Relaxed crystal structures

VZn2Al (P4/mmm), no spin, relaxed in r2SCAN:
{"group": "P4/mmm", "cell": {"a": 3.77, "c": 3.862}, "sites": [["V", "1a", 0, 0, 0], ["Zn", "2e", 0, 0.5, 0.5], ["Al", "1c", 0.5, 0.5, 0]]}

TiCdAl2 (P4/mmm), relaxed in r2SCAN:
{"group": "P4/mmm", "cell": {"a": 4.108, "c": 3.977}, "sites": [["Ti", "1a", 0, 0, 0], ["Cd", "1c", 0.5, 0.5, 0], ["Al", "2e", 0, 0.5, 0.5]]}

ScAl3 (Pm-3m), no spin, relaxed in r2SCAN:
{"group": "Pm-3m", "cell": {"a": 4.086}, "sites": [["Sc", "1a", 0, 0, 0], ["Al", "3c", 0, 0.5, 0.5]]}

VZnAl2 (P4/mmm), no spin, relaxed in r2SCAN:
{"group": "P4/mmm", "cell": {"a": 3.88, "c": 3.736}, "sites": [["V", "1a", 0, 0, 0], ["Zn", "1c", 0.5, 0.5, 0], ["Al", "2e", 0, 0.5, 0.5]]}

VAl3 (I4/mmm), no spin, relaxed in r2SCAN:
{"group": "I4/mmm", "cell": {"a": 3.744, "c": 8.24}, "sites": [["V", "2a", 0, 0, 0], ["Al", "2b", 0, 0, 0.5], ["Al", "4d", 0, 0.5, 0.25]]}
